Relaxed surfaces of MgFeGaO4 (P4122)

Miller indices refer to the conventional cell with roughly a = 5.9 Å, c = 8.3 Å. A slab's termination, or an adsorbate's site, needn't be the most stable one. Unless it was free, the lattice is the bulk crystal's, which may come from another functional.

A (110) slab (16 Fe, 16 Ga, 16 Mg and 64 O atoms), relaxed in r2SCAN:
112
Lattice="8.3257 0 0 0 8.3333 0 0 0 31.0028" pbc="T T F"
O 7.789 0.954 7.943
Ga 5.941 0.5 8.038
O 4.277 1.165 8.079
O 2.018 7.351 8.083
Mg 2.264 0.911 8.176
O 6.124 3.205 8.177
O 4.241 5.14 8.174
O 6.299 7.09 8.181
Mg 0.074 7.248 8.232
O 2.291 2.876 8.271
Fe 4.138 3.232 8.302
Fe 6.23 5.139 8.331
O 8.119 5.269 8.334
Ga 3.085 6.277 9.104
Ga 7.361 2.267 9.206
O 6.199 0.992 10.162
O 2.09 1.056 10.22
Fe 2.084 3.087 10.204
Fe 0.067 5.255 10.228
Mg 4.128 1.028 10.301
O 4.126 3.082 10.275
O 0.1 3.184 10.326
O 2.061 5.144 10.258
O 6.287 5.187 10.304
Mg 6.264 7.214 10.322
O 8.301 7.249 10.276
O 4.186 7.311 10.3
Ga 1.05 8.323 11.323
Ga 5.194 4.143 11.381
O 4.239 0.968 12.33
Fe 6.253 1.039 12.336
O 2.081 3.121 12.264
O 0.032 5.177 12.283
Mg 2.084 5.168 12.343
Fe 4.145 7.241 12.292
O 6.187 7.346 12.341
O 8.255 1.054 12.399
O 6.278 3.011 12.375
Mg 0.027 3.139 12.374
O 4.141 5.267 12.401
O 2.148 7.256 12.413
Ga 3.122 2.075 13.382
Ga 7.309 6.231 13.383
O 2.029 0.97 14.447
O 6.308 1.045 14.369
O 8.319 3.043 14.419
Mg 6.257 3.12 14.425
Mg 4.164 5.186 14.431
O 2.101 5.255 14.413
O 4.106 7.257 14.372
Fe 0.014 1.057 14.467
O 4.191 3.132 14.492
O 6.239 5.171 14.492
Fe 2.091 7.238 14.466
O 0.065 7.339 14.454
Ga 1.054 4.147 15.483
Ga 5.204 8.314 15.464
O 0.02 1.004 16.455
Mg 2.094 1.019 16.516
O 4.158 1.089 16.534
Fe 4.168 3.072 16.481
O 6.193 3.173 16.493
O 4.23 5.137 16.5
Fe 6.245 5.224 16.48
O 6.265 7.21 16.528
Mg 0.002 7.287 16.521
O 2.068 7.298 16.455
O 2.153 3.091 16.575
O 8.276 5.212 16.577
Ga 7.276 2.064 17.563
Ga 3.136 6.241 17.564
O 2.118 1.1 18.545
O 4.111 3.089 18.534
O 6.329 5.221 18.548
Mg 4.174 1.001 18.603
O 0.072 3.179 18.606
O 2.02 5.135 18.617
Fe 0.006 5.205 18.611
O 8.306 7.177 18.571
Mg 6.232 7.305 18.573
O 6.227 1.01 18.664
Fe 2.114 3.074 18.654
O 4.177 7.287 18.683
Ga 5.209 4.156 19.624
Ga 1.065 8.309 19.566
O 8.298 1.021 20.643
Mg 8.321 3.048 20.625
O 2.073 3.144 20.647
Mg 2.131 5.195 20.646
O 6.159 7.35 20.621
O 4.198 0.977 20.689
Fe 6.192 1.088 20.719
O 6.283 3.082 20.671
O 4.169 5.223 20.727
O 2.133 7.249 20.672
Fe 4.175 7.253 20.743
O 0.06 5.158 20.785
Ga 7.223 6.433 21.74
Ga 3.174 2.111 21.843
Fe 0.029 0.972 22.615
O 6.465 1.102 22.613
Fe 2.12 7.399 22.645
Mg 6.185 3.081 22.715
O 3.967 7.042 22.676
O 2.018 0.973 22.772
O 8.285 2.923 22.766
Mg 3.995 5.077 22.77
O 0.135 7.371 22.769
O 4.24 3.184 22.864
Ga 0.318 4.667 22.909
O 1.981 5.331 22.867
O 6.796 5.12 23.003

A (110) slab (16 Fe, 16 Ga, 16 Mg and 64 O atoms), relaxed in r2SCAN with the first 52 atoms held:
112
Lattice="8.3257 0 0 0 8.3333 0 0 0 30.0054" pbc="T T F"
O 2.098 1.103 12.349
O 4.105 3.101 12.308
O 6.302 5.232 12.308
O 8.309 7.231 12.349
Mg 4.163 1.026 12.353
O 6.228 1.022 12.429
Fe 2.081 3.092 12.401
O 0.058 3.185 12.392
O 2.024 5.148 12.392
Fe 0 5.241 12.401
O 4.179 7.311 12.429
Mg 6.244 7.307 12.353
Ga 1.041 0 13.418
Ga 5.204 4.167 13.402
O 4.221 0.981 14.428
Fe 6.244 1.074 14.419
O 2.065 3.145 14.391
O 0.016 5.189 14.391
Fe 4.163 7.259 14.419
O 6.186 7.352 14.428
O 8.268 1.066 14.512
Mg 0 3.141 14.467
O 6.261 3.064 14.471
Mg 2.081 5.193 14.467
O 4.147 5.269 14.471
O 2.139 7.268 14.512
Ga 3.122 2.075 15.493
Ga 7.285 6.258 15.493
O 6.302 1.066 16.474
Mg 6.244 3.141 16.519
O 8.309 3.064 16.515
Mg 4.163 5.193 16.519
O 2.098 5.269 16.515
O 4.105 7.268 16.474
O 2.024 0.981 16.559
Fe 0 1.074 16.567
O 4.179 3.145 16.596
O 6.228 5.189 16.596
Fe 2.081 7.259 16.567
O 0.058 7.352 16.559
Ga 5.204 0 17.569
Ga 1.041 4.167 17.585
O 0.016 1.022 18.557
Mg 2.081 1.026 18.634
O 4.147 1.103 18.638
Fe 4.163 3.092 18.586
O 6.186 3.185 18.594
O 4.221 5.148 18.594
Fe 6.244 5.241 18.586
O 6.261 7.231 18.638
Mg 0 7.307 18.634
O 2.065 7.311 18.557
Ga 3.117 2.064 7.182
Ga 7.29 6.269 7.182
O 6.344 1.057 8.147
O 4.063 7.276 8.147
O 1.965 0.929 8.192
O 8.316 3.03 8.169
O 4.227 3.195 8.244
O 6.18 5.138 8.244
O 2.091 5.303 8.169
O 0.116 7.405 8.192
Fe 8.256 1.112 8.34
Mg 6.299 3.074 8.25
Mg 4.109 5.259 8.25
Fe 2.151 7.221 8.34
Ga 5.204 0 9.179
Ga 1.041 4.167 9.196
O 0.022 1.02 10.272
Mg 2.085 1.033 10.302
O 4.145 1.114 10.28
O 2.146 3.104 10.319
Fe 4.162 3.093 10.252
O 6.188 3.185 10.281
O 4.219 5.148 10.281
Fe 6.246 5.24 10.252
O 8.261 5.23 10.319
O 6.262 7.219 10.28
O 2.059 7.313 10.272
Mg 8.322 7.3 10.302
Ga 7.276 2.1 11.352
Ga 3.132 6.233 11.352
O 2.147 3.103 18.704
O 8.26 5.23 18.704
Ga 7.288 2.096 19.627
Ga 3.12 6.237 19.627
Mg 4.145 1.045 20.677
O 6.207 1.005 20.67
O 2.085 1.112 20.701
O 4.104 3.116 20.66
O 0.048 3.18 20.657
O 2.034 5.153 20.657
O 6.303 5.217 20.66
O 8.323 7.221 20.701
O 4.2 7.328 20.67
Mg 6.262 7.289 20.677
Fe 2.083 3.099 20.805
Fe 8.324 5.235 20.805
Ga 1.041 0 21.806
Ga 5.204 4.167 21.791
Fe 6.238 1.036 22.635
O 1.962 3.248 22.575
O 0.119 5.085 22.575
Fe 4.17 7.297 22.635
O 4.383 0.82 22.734
Mg 8.262 3.064 22.68
Mg 2.146 5.269 22.68
O 6.024 7.513 22.734
O 8.089 1.025 22.77
O 6.219 2.895 22.753
O 4.188 5.438 22.753
O 2.318 7.308 22.77

A (001) slab (16 Fe, 16 Ga, 16 Mg and 64 O atoms), relaxed in r2SCAN:
112
Lattice="8.3333 0 0 0 8.3333 0 0 0 30.9714" pbc="T T F"
O 7.85 0.966 7.942
Ga 1.355 0.516 8.109
O 3.052 1.137 8.107
O 1.164 3.245 8.122
O 5.279 7.442 8.129
Fe 5 0.956 8.226
O 5.121 2.742 8.188
Mg 3.175 3.222 8.219
O 3.074 5.193 8.192
O 0.997 7.105 8.214
Mg 7.257 7.294 8.238
Fe 1.138 5.155 8.33
O 7.52 5.307 8.324
Ga 8.226 2.366 9.104
Ga 4.195 6.287 9.135
O 1.143 1.009 10.11
O 5.139 1.032 10.245
Mg 5.204 3.137 10.193
Fe 7.219 5.263 10.175
O 3.167 3.049 10.297
O 7.219 3.197 10.342
O 1.011 5.194 10.309
O 5.251 5.202 10.261
O 7.325 7.273 10.291
O 3.107 7.378 10.322
Fe 3.137 1.099 10.393
Mg 1.021 7.211 10.35
Ga 6.253 8.331 11.349
Ga 2.11 4.143 11.363
O 3.09 0.994 12.335
O 5.272 3.141 12.329
O 7.27 5.145 12.301
Mg 5.209 5.195 12.332
Mg 1.01 1.018 12.358
O 7.322 1.119 12.379
O 0.988 3.069 12.419
Fe 7.255 3.128 12.371
O 3.164 5.27 12.401
Fe 3.111 7.235 12.353
O 1.115 7.32 12.362
O 5.146 7.271 12.434
Ga 4.186 2.095 13.419
Ga 8.326 6.23 13.397
Mg 7.309 1.028 14.441
O 1.024 1.102 14.432
Fe 1.077 3.086 14.447
O 7.354 3.103 14.39
O 5.198 5.269 14.428
O 3.192 7.268 14.386
O 5.237 0.985 14.505
O 3.066 3.148 14.467
O 1.071 5.145 14.498
Mg 3.152 5.195 14.456
Fe 5.243 7.252 14.454
O 7.233 7.312 14.457
Ga 6.262 4.17 15.492
Ga 2.095 8.329 15.482
O 7.233 1.017 16.508
Fe 5.244 1.079 16.527
Mg 3.142 3.137 16.534
O 5.19 3.064 16.543
O 1.071 3.18 16.469
Fe 1.076 5.247 16.52
O 3.066 5.187 16.518
O 1.031 7.23 16.547
Mg 7.318 7.304 16.518
O 5.237 7.354 16.476
O 3.187 1.062 16.584
O 7.358 5.23 16.588
Ga 0.02 2.07 17.554
Ga 4.16 6.268 17.577
O 0.978 5.228 18.541
O 1.105 1.024 18.646
Fe 3.088 1.037 18.603
O 5.154 1.096 18.555
O 3.156 3.046 18.595
Mg 5.177 3.147 18.615
O 7.257 3.171 18.639
O 5.281 5.178 18.612
Fe 7.277 5.263 18.62
O 7.331 7.229 18.573
Mg 1.042 7.303 18.643
O 3.103 7.353 18.673
Ga 6.276 0.023 19.611
Ga 2.087 4.168 19.625
O 3.052 0.968 20.633
Fe 7.304 3.066 20.58
Mg 5.187 5.287 20.624
O 7.333 1.116 20.678
O 0.973 3.134 20.73
O 7.274 5.12 20.652
O 3.158 5.226 20.684
O 1.084 7.297 20.714
O 5.178 7.304 20.665
Mg 1.037 1.028 20.782
Fe 3.052 7.235 20.8
O 5.309 3.157 20.865
Ga 0.028 6.211 21.839
Ga 4.059 1.799 21.871
Fe 5.304 7.344 22.644
Fe 0.833 3.21 22.748
Mg 3.09 5.205 22.738
O 3.354 7.192 22.651
Mg 7.341 0.943 22.756
O 0.954 1.424 22.787
O 1.112 5.057 22.846
O 5.164 5.393 22.761
O 7.241 7.306 22.783
O 5.33 0.921 22.853
O 7.219 3.029 22.868
Ga 5.521 3.648 22.865
O 3.683 3.199 23.033

A (112) slab (16 Fe, 16 Ga, 16 Mg and 64 O atoms), relaxed in r2SCAN:
112
Lattice="8.3333 0 0 0 11.7797 0 0 0 26.209" pbc="T T F"
O 5.174 11.291 7.141
O 5.331 7.942 7.221
O 0.663 8.089 7.259
O 1.307 11.092 7.349
Mg 3.33 11.062 7.315
Fe 7.099 8.124 7.377
Fe 1.076 9.514 8.458
O 2.988 3.718 8.631
Ga 4.188 8.052 8.633
O 3.097 9.554 8.633
Ga 6.17 11.084 8.568
O 2.99 0.722 8.722
O 7.433 3.637 8.666
O 3.073 6.585 8.71
O 7.388 6.655 8.693
Mg 1.112 6.788 8.732
O 7.3 9.558 8.677
Fe 0.958 0.49 8.763
O 7.392 0.727 8.768
Mg 1.051 3.653 8.933
Ga 3.853 2.231 9.108
Ga 6.576 5.131 9.125
Fe 7.262 2.148 10.028
Fe 3.14 5.215 9.993
O 0.99 2.099 10.094
O 1.081 5.22 10.088
O 1.025 8.193 10.115
O 1.066 10.956 10.136
O 5.288 2.213 10.191
O 5.147 5.145 10.216
Mg 7.353 8.158 10.216
Mg 3.117 10.963 10.157
O 5.17 11.01 10.226
O 5.253 8.078 10.252
O 3.141 3.706 11.509
Mg 5.203 0.717 11.635
O 7.269 0.816 11.632
O 7.279 3.608 11.561
O 3.188 6.555 11.593
O 7.22 6.639 11.616
Ga 2.086 8.091 11.617
Fe 5.24 9.6 11.556
O 3.148 0.664 11.659
Ga 2.069 2.187 11.666
Mg 5.192 3.67 11.676
Ga 0.018 5.158 11.656
Fe 5.212 6.643 11.688
O 7.216 9.544 11.7
O 3.196 9.605 11.696
Ga 8.32 11.033 11.653
O 5.182 5.186 13.047
O 5.244 8.093 13.039
O 5.278 2.199 13.064
Fe 7.272 2.194 13.096
Mg 3.123 5.118 13.053
O 1.112 11.035 13.145
Fe 3.105 11.041 13.113
O 5.135 11.008 13.052
O 0.968 2.226 13.156
O 1.077 5.141 13.17
O 1.016 8.049 13.161
Mg 7.289 8.116 13.156
O 7.315 0.791 14.549
O 7.362 3.63 14.513
O 3.05 3.69 14.509
Fe 1.045 6.592 14.521
Mg 1.026 9.565 14.533
Ga 6.236 11.048 14.543
O 3.103 0.639 14.576
Mg 1.037 0.738 14.574
Ga 4.154 2.201 14.556
Ga 6.252 5.144 14.593
O 3.053 6.596 14.593
O 7.355 6.68 14.616
Ga 4.185 8.077 14.553
O 3.112 9.627 14.647
Fe 1.073 3.635 14.654
O 7.307 9.529 14.7
O 1.003 2.224 15.982
Mg 3.186 5.077 15.993
O 1.086 5.156 15.957
O 0.98 8.09 15.993
O 1.121 11.021 16.017
O 5.233 2.278 16.073
Mg 7.284 2.272 16.052
O 5.191 5.042 16.094
O 5.248 8.014 16.121
O 5.156 11.135 16.115
Fe 7.307 8.02 16.216
Fe 3.095 11.086 16.181
Ga 2.409 8.103 17.085
Ga 8.02 11.004 17.101
Mg 5.218 9.582 17.276
O 3.226 0.728 17.441
Fe 5.125 0.964 17.446
O 7.157 0.733 17.487
O 3.134 3.676 17.532
Mg 5.279 6.447 17.477
O 3.221 6.58 17.516
O 7.24 6.65 17.499
O 3.266 9.597 17.543
Ga 2.004 2.151 17.641
O 7.263 3.681 17.575
Ga 0.021 5.182 17.576
O 7.155 9.517 17.578
Fe 5.242 3.72 17.751
Fe 2.932 5.111 18.832
O 5.474 2.143 18.86
Mg 7.496 2.172 18.894
O 4.83 5.145 18.95
O 1.164 5.291 18.988
O 1.007 1.943 19.068

A (100) slab (16 Fe, 16 Ga, 16 Mg and 64 O atoms), relaxed in r2SCAN:
112
Lattice="8.3257 0 0 0 11.7851 0 0 0 26.2244" pbc="T T F"
O 6.086 1.6 7.237
O 6.086 7.492 7.237
O 2.438 1.617 7.348
O 2.438 7.509 7.348
Fe 4.321 1.573 7.365
Fe 4.321 7.465 7.365
O 4.095 0.071 8.635
Ga 7.308 1.48 8.614
O 4.095 5.964 8.635
Ga 7.308 7.373 8.614
O 0.042 0.029 8.666
Mg 1.974 0.122 8.676
O 0.095 2.966 8.704
O 4.102 2.979 8.718
O 0.042 5.921 8.666
Mg 1.974 6.015 8.676
O 0.095 8.858 8.704
O 4.102 8.872 8.718
Fe 1.934 2.825 8.761
Fe 1.934 8.718 8.761
Ga 4.967 4.486 9.114
Ga 4.967 10.378 9.114
O 2.108 4.417 9.992
Mg 8.311 4.495 9.999
O 2.108 10.309 9.992
Mg 8.311 10.388 9.999
O 2.126 1.505 10.17
Mg 4.149 1.489 10.211
O 6.207 1.523 10.242
O 2.126 7.397 10.17
Mg 4.149 7.381 10.211
O 6.207 7.415 10.242
O 6.302 4.422 10.279
O 6.302 10.315 10.279
O 4.187 0.045 11.644
Fe 6.285 2.909 11.611
Ga 3.079 4.424 11.609
O 4.187 5.937 11.644
Fe 6.285 8.801 11.611
Ga 3.079 10.317 11.609
Mg 6.272 0.022 11.65
Ga 1.02 1.479 11.662
O 4.227 2.926 11.665
O 8.281 3.022 11.658
O 8.321 5.825 11.679
Mg 6.272 5.914 11.65
Ga 1.02 7.372 11.662
O 4.227 8.818 11.665
O 8.281 8.915 11.658
O 8.321 11.718 11.679
Fe 4.154 1.434 13.132
O 6.182 1.498 13.079
O 2.02 4.395 13.145
O 6.315 4.394 13.06
Fe 8.317 4.458 13.092
Fe 4.154 7.327 13.132
O 6.182 7.39 13.079
O 2.02 10.287 13.145
O 6.315 10.286 13.06
Fe 8.317 10.351 13.092
O 2.152 1.499 13.164
O 2.152 7.391 13.164
O 4.158 0.067 14.545
O 4.158 5.96 14.545
Ga 7.242 1.468 14.615
O 4.118 2.87 14.567
O 0.064 2.967 14.559
Fe 2.122 2.984 14.613
Ga 5.183 4.413 14.563
O 0.024 5.848 14.58
Mg 2.109 5.871 14.574
Ga 7.242 7.361 14.615
O 4.118 8.763 14.567
O 0.064 8.859 14.559
Fe 2.122 8.876 14.613
Ga 5.183 10.306 14.563
O 0.024 11.741 14.58
Mg 2.109 11.763 14.574
O 2.139 1.47 15.946
O 2.139 7.363 15.946
O 2.044 4.37 15.982
Mg 8.312 4.404 16.013
O 2.044 10.262 15.982
Mg 8.312 10.296 16.013
O 6.289 4.388 16.054
O 6.289 10.28 16.054
Mg 4.148 1.397 16.225
O 6.271 1.476 16.233
Mg 4.148 7.29 16.225
O 6.271 7.368 16.233
Ga 0.804 1.406 17.11
Ga 0.804 7.299 17.11
O 4.257 2.927 17.52
O 8.265 2.913 17.506
Fe 6.097 3.067 17.463
Mg 6.137 5.77 17.549
O 4.257 8.819 17.52
O 8.265 8.806 17.506
Fe 6.097 8.96 17.463
Mg 6.137 11.663 17.549
Ga 3.145 4.412 17.61
O 8.258 5.822 17.589
O 4.205 5.864 17.559
Ga 3.145 10.305 17.61
O 8.258 11.714 17.589
O 4.204 11.757 17.559
Fe 0.158 4.32 18.86
O 6.601 4.276 18.877
Fe 0.158 10.212 18.86
O 6.601 10.169 18.877
O 1.923 4.293 18.987
O 1.923 10.185 18.987
